Relaxed structures: F-43m CdTe(100) on P4/nmm LaOBr(001)

4 cells of CdTe(100) on 5 of LaOBr(001), with [01-1] along [120]; the film is strained by +0.4% and +0.4% in the plane and −0.4% along its normal. The learned potential PET-MAD placed the film on the substrate, for up to three pairs of terminations. DFT then relaxed up to 6 Å on each side of the interface, with the rest of the substrate held and the rest of the film rigid, and the same atoms of each slab alone.

The interface (30 Br, 28 Cd, 30 La, 30 O and 28 Te atoms), relaxed in r2SCAN+rVV10:
146
Lattice="4.1433 8.2866 0 -8.2866 4.1433 0 0 0 57.6" pbc="T T F"
Br -6.216 4.146 7.125
Br -2.073 4.146 7.125
Br 2.07 4.146 7.125
Br -2.073 8.29 7.125
Br 2.07 8.29 7.125
La -4.14 2.072 8.713
La 0.003 2.072 8.713
La -4.14 6.215 8.713
La 0.003 6.215 8.713
La -4.14 10.358 8.713
O -2.067 2.072 9.908
O -8.28 4.145 9.91
O -4.136 4.145 9.91
O 0.007 4.145 9.91
O -6.21 6.216 9.908
O -2.067 6.216 9.908
O 2.076 6.216 9.908
O -4.136 8.289 9.91
O 0.007 8.289 9.91
O -2.067 10.359 9.908
La -6.214 4.146 11.111
La -2.071 4.146 11.111
La 2.073 4.146 11.111
La -2.07 8.289 11.111
La 2.073 8.289 11.111
Br -4.143 2.072 12.602
Br 0 2.072 12.602
Br -4.143 6.215 12.602
Br 0 6.215 12.602
Br -4.143 10.358 12.602
Br -6.215 4.143 14.627
Br -2.072 4.143 14.627
Br 2.072 4.143 14.627
Br -2.072 8.287 14.627
Br 2.072 8.287 14.627
La -4.143 2.072 16.121
La 0 2.072 16.121
La -4.143 6.215 16.121
La 0 6.215 16.121
La -4.143 10.358 16.121
O 0 0 17.315
O -2.072 2.072 17.315
O -4.143 4.143 17.315
O 0 4.143 17.315
O -6.215 6.215 17.315
O -2.072 6.215 17.315
O 2.072 6.215 17.315
O -4.143 8.287 17.315
O 0 8.287 17.315
O -2.072 10.358 17.315
La -6.215 4.143 18.51
La -2.072 4.143 18.51
La 2.072 4.143 18.51
La -2.072 8.287 18.51
La 2.072 8.287 18.51
Br -4.143 2.072 20.003
Br 0 2.072 20.003
Br -4.143 6.215 20.003
Br 0 6.215 20.003
Br -4.143 10.358 20.003
Br -6.215 4.143 22.028
Br -2.072 4.143 22.028
Br 2.072 4.143 22.028
Br -2.072 8.287 22.028
Br 2.072 8.287 22.028
La -4.134 2.073 23.524
La -0.008 2.07 23.523
La -4.142 6.207 23.513
La 0.002 6.216 23.512
La -4.143 10.366 23.513
O -0.006 0.007 24.723
O -4.136 4.135 24.721
O -0.003 4.138 24.722
O -6.221 6.209 24.706
O -2.061 6.21 24.697
O 2.065 6.221 24.698
O -4.142 8.286 24.678
O 0.006 8.294 24.723
O -2.065 10.363 24.708
O -2.07 2.072 24.758
La -6.215 4.144 25.9
La -2.064 4.158 25.92
La -6.207 8.289 25.882
La -2.078 8.284 25.882
La 2.068 8.272 25.922
Br -4.102 6.238 27.388
Br -4.186 10.323 27.399
Br 0.067 2.055 27.549
Br 0.003 6.223 27.471
Br -0.06 10.383 27.545
Cd 0.993 3.093 30.673
Cd -0.865 9.467 30.651
Te -1.339 4.364 30.842
Te 1.458 8.179 30.836
Te -4.892 6.154 31.001
Te -3.256 10.575 30.99
Cd -2.008 2.126 32.515
Cd 0.058 6.278 32.489
Cd -4.077 8.369 32.621
Cd -6.141 4.212 32.675
Te 0.037 1.134 34.222
Te -4.042 3.141 34.223
Te 2.095 5.252 34.201
Te -1.971 7.32 34.2
Cd 1.101 3.176 35.826
Cd -3.042 5.248 35.826
Cd 3.173 7.32 35.826
Cd -0.971 9.391 35.826
Te -0.971 4.212 37.451
Te -5.114 6.284 37.451
Te 1.101 8.355 37.451
Te -3.042 10.427 37.451
Cd -2.006 2.14 39.076
Cd -6.15 4.212 39.076
Cd 0.065 6.284 39.076
Cd -4.078 8.355 39.076
Te 0.065 1.105 40.701
Te -4.078 3.176 40.701
Te 2.137 5.248 40.701
Te -2.006 7.32 40.701
Cd 1.101 3.176 42.326
Cd -3.042 5.248 42.326
Cd 3.173 7.32 42.326
Cd -0.971 9.391 42.326
Te -0.971 4.212 43.952
Te -5.114 6.284 43.952
Te 1.101 8.355 43.952
Te -3.042 10.427 43.952
Cd -2.006 2.14 45.577
Cd -6.15 4.212 45.577
Cd 0.065 6.284 45.577
Cd -4.078 8.355 45.577
Te 0.051 1.111 47.194
Te -4.066 3.169 47.193
Te 2.148 5.241 47.193
Te -2.02 7.326 47.194
Cd 1.1 3.176 48.834
Cd -3.048 5.249 48.833
Cd 3.167 7.321 48.833
Cd -0.972 9.39 48.834
Cd -2.004 2.149 50.521
Te -0.83 4.502 50.5
Te -5.255 6.01 50.508
Te 0.96 8.082 50.508
Cd -4.076 8.364 50.521
Te -2.902 10.717 50.5

The strained slab of F-43m CdTe(100) alone (28 Cd and 28 Te atoms), relaxed in r2SCAN+rVV10:
56
Lattice="4.1433 8.2866 0 -8.2866 4.1433 0 0 0 33.6" pbc="T T F"
Cd 1.11 3.172 6.961
Te -1.253 4.358 6.997
Te -4.81 6.137 6.996
Te 1.404 8.208 6.996
Cd -0.962 9.387 6.96
Te -3.324 10.574 6.998
Cd -1.995 2.139 8.664
Cd -6.137 4.211 8.665
Cd 0.077 6.283 8.665
Cd -4.067 8.355 8.665
Te 0.085 1.119 10.309
Te -4.073 3.16 10.31
Te 2.141 5.232 10.31
Te -1.987 7.334 10.309
Cd 1.115 3.174 11.926
Cd -3.028 5.246 11.926
Cd 3.187 7.317 11.926
Cd -0.956 9.389 11.926
Te -0.957 4.21 13.552
Te -5.1 6.282 13.552
Te 1.115 8.353 13.552
Te -3.028 10.425 13.552
Cd -1.992 2.138 15.177
Cd -6.136 4.21 15.177
Cd 0.079 6.282 15.177
Cd -4.064 8.353 15.177
Te 0.079 1.102 16.802
Te -4.064 3.174 16.802
Te 2.151 5.246 16.802
Te -1.992 7.317 16.802
Cd 1.115 3.174 18.427
Cd -3.028 5.246 18.427
Cd 3.187 7.317 18.427
Cd -0.956 9.389 18.427
Te -0.957 4.21 20.052
Te -5.1 6.282 20.052
Te 1.115 8.353 20.052
Te -3.028 10.425 20.052
Cd -1.992 2.138 21.677
Cd -6.136 4.21 21.677
Cd 0.079 6.282 21.677
Cd -4.064 8.353 21.677
Te 0.065 1.109 23.294
Te -4.052 3.167 23.294
Te 2.162 5.239 23.294
Te -2.006 7.324 23.294
Cd 1.114 3.173 24.935
Cd -3.034 5.247 24.934
Cd 3.181 7.318 24.934
Cd -0.958 9.388 24.935
Cd -1.99 2.146 26.621
Te -0.816 4.5 26.601
Te -5.241 6.008 26.608
Te 0.974 8.08 26.608
Cd -4.061 8.361 26.621
Te -2.888 10.715 26.601

The interface (30 Br, 28 Cd, 30 La, 30 O and 28 Te atoms), relaxed in r2SCAN+rVV10:
146
Lattice="4.1433 8.2866 0 -8.2866 4.1433 0 0 0 60.48" pbc="T T F"
Br -6.216 4.146 7.546
Br -2.073 4.146 7.546
Br 2.07 4.146 7.546
Br -2.073 8.29 7.546
Br 2.07 8.29 7.546
La -4.14 2.072 9.134
La 0.003 2.072 9.134
La -4.14 6.215 9.134
La 0.003 6.215 9.134
La -4.14 10.358 9.134
O -2.067 2.072 10.329
O -8.28 4.145 10.331
O -4.136 4.145 10.331
O 0.007 4.145 10.331
O -6.21 6.216 10.329
O -2.067 6.216 10.329
O 2.076 6.216 10.329
O -4.136 8.289 10.331
O 0.007 8.289 10.331
O -2.067 10.359 10.329
La -6.214 4.146 11.532
La -2.071 4.146 11.532
La 2.073 4.146 11.532
La -2.07 8.289 11.532
La 2.073 8.289 11.532
Br -4.143 2.072 13.024
Br 0 2.072 13.024
Br -4.143 6.215 13.024
Br 0 6.215 13.024
Br -4.143 10.358 13.024
Br -6.215 4.143 15.049
Br -2.072 4.143 15.049
Br 2.072 4.143 15.049
Br -2.072 8.287 15.049
Br 2.072 8.287 15.049
La -4.143 2.072 16.542
La 0 2.072 16.542
La -4.143 6.215 16.542
La 0 6.215 16.542
La -4.143 10.358 16.542
O 0 0 17.737
O -2.072 2.072 17.737
O -4.143 4.143 17.737
O 0 4.143 17.737
O -6.215 6.215 17.737
O -2.072 6.215 17.737
O 2.072 6.215 17.737
O -4.143 8.287 17.737
O 0 8.287 17.737
O -2.072 10.358 17.737
La -6.215 4.143 18.931
La -2.072 4.143 18.931
La 2.072 4.143 18.931
La -2.072 8.287 18.931
La 2.072 8.287 18.931
Br -4.143 2.072 20.424
Br 0 2.072 20.424
Br -4.143 6.215 20.424
Br 0 6.215 20.424
Br -4.143 10.358 20.424
Br -6.215 4.143 22.45
Br -2.072 4.143 22.45
Br 2.072 4.143 22.45
Br -2.072 8.287 22.45
Br 2.072 8.287 22.45
La -0.001 2.067 23.915
La -0.005 6.231 23.925
La -4.144 6.218 23.954
La -4.13 10.355 23.955
La -0.018 10.357 23.951
O 0 0.005 25.145
O -2.079 2.068 25.104
O -4.159 4.136 25.125
O -0.001 4.149 25.086
O -6.232 6.208 25.127
O -2.062 6.231 25.141
O 2.069 6.223 25.107
O -4.134 8.292 25.144
O -0.008 8.289 25.172
O -2.072 10.357 25.193
La -2.064 4.143 26.283
La 2.057 4.149 26.288
La 2.072 8.291 26.309
La -6.229 4.154 26.35
La -2.07 8.277 26.387
Br -4.173 6.173 27.787
Br -4.017 2.125 27.938
Br -0.118 2.206 27.882
Br 0.107 6.09 27.921
Br -4.257 10.379 27.906
Te -2.286 8.117 30.023
Te -6.342 4.462 30.11
Cd -1.071 10.29 31.112
Cd -1.282 6.11 31.499
Cd -6.016 6.739 31.674
Cd -4.167 12.108 31.947
Te 0.303 4.31 32.931
Te 1.689 8.789 32.918
Te -3.8 6.188 33.236
Te -2.368 10.637 33.582
Cd -1.099 2.311 34.694
Cd 1.099 6.595 34.697
Cd -5.185 4.418 34.877
Cd -3.241 8.341 34.881
Te -3.127 3.374 36.418
Te -7.27 5.445 36.418
Te -1.055 7.517 36.418
Te -5.199 9.589 36.418
Cd -2.091 5.445 38.043
Cd -6.234 7.517 38.043
Cd -0.019 9.589 38.043
Cd -4.163 11.66 38.043
Te -0.019 4.409 39.668
Te -4.163 6.481 39.668
Te 2.052 8.553 39.668
Te -2.091 10.624 39.668
Cd -1.055 2.338 41.294
Cd -5.199 4.409 41.294
Cd 1.016 6.481 41.294
Cd -3.127 8.553 41.294
Te -3.127 3.374 42.919
Te -7.27 5.445 42.919
Te -1.055 7.517 42.919
Te -5.199 9.589 42.919
Cd -2.091 5.445 44.544
Cd -6.234 7.517 44.544
Cd -0.019 9.589 44.544
Cd -4.163 11.66 44.544
Te -0.019 4.409 46.169
Te -4.163 6.481 46.169
Te 2.052 8.553 46.169
Te -2.091 10.624 46.169
Cd -1.047 2.358 47.782
Cd -5.207 4.388 47.785
Cd 1.008 6.459 47.785
Cd -3.118 8.573 47.782
Te -3.121 3.382 49.426
Te -7.267 5.457 49.422
Te -1.052 7.529 49.422
Te -5.193 9.597 49.426
Cd -2.623 5.732 50.931
Cd -5.694 7.263 50.937
Cd 3.592 7.804 50.931
Cd 0.52 9.334 50.937
Te -4.189 6.431 52.997
Te 2.026 8.502 52.997

The strained slab of F-43m CdTe(100) alone (28 Cd and 28 Te atoms), relaxed in r2SCAN+rVV10:
56
Lattice="4.1433 8.2866 0 -8.2866 4.1433 0 0 0 38.4" pbc="T T F"
Te -7.299 5.479 7.491
Te -1.077 7.547 7.49
Cd -1.87 6.032 9.545
Cd -6.55 7.018 9.546
Cd -0.336 9.089 9.545
Cd -3.943 12.248 9.546
Te -0.065 4.451 11.07
Te -4.207 6.524 11.074
Te 2.007 8.596 11.075
Te -2.137 10.666 11.068
Cd -1.11 2.388 12.708
Cd -5.219 4.437 12.705
Cd 0.996 6.508 12.706
Cd -3.182 8.603 12.707
Te -3.166 3.41 14.325
Te -7.309 5.482 14.325
Te -1.094 7.553 14.325
Te -5.238 9.625 14.325
Cd -2.13 5.482 15.95
Cd -6.274 7.553 15.95
Cd -0.058 9.625 15.95
Cd -4.202 11.697 15.95
Te -0.058 4.446 17.575
Te -4.202 6.518 17.575
Te 2.013 8.589 17.575
Te -2.13 10.661 17.575
Cd -1.094 2.374 19.2
Cd -5.238 4.446 19.2
Cd 0.977 6.518 19.2
Cd -3.166 8.589 19.2
Te -3.166 3.41 20.826
Te -7.309 5.482 20.826
Te -1.094 7.553 20.826
Te -5.238 9.625 20.826
Cd -2.13 5.482 22.451
Cd -6.274 7.553 22.451
Cd -0.058 9.625 22.451
Cd -4.202 11.697 22.451
Te -0.058 4.446 24.076
Te -4.202 6.518 24.076
Te 2.013 8.589 24.076
Te -2.13 10.661 24.076
Cd -1.086 2.395 25.688
Cd -5.246 4.424 25.692
Cd 0.969 6.496 25.692
Cd -3.158 8.61 25.688
Te -3.16 3.418 27.333
Te -7.306 5.494 27.328
Te -1.091 7.566 27.328
Te -5.232 9.633 27.333
Cd -2.662 5.769 28.837
Cd -5.734 7.299 28.844
Cd 3.553 7.84 28.837
Cd 0.481 9.371 28.844
Te -4.228 6.467 30.904
Te 1.987 8.539 30.904
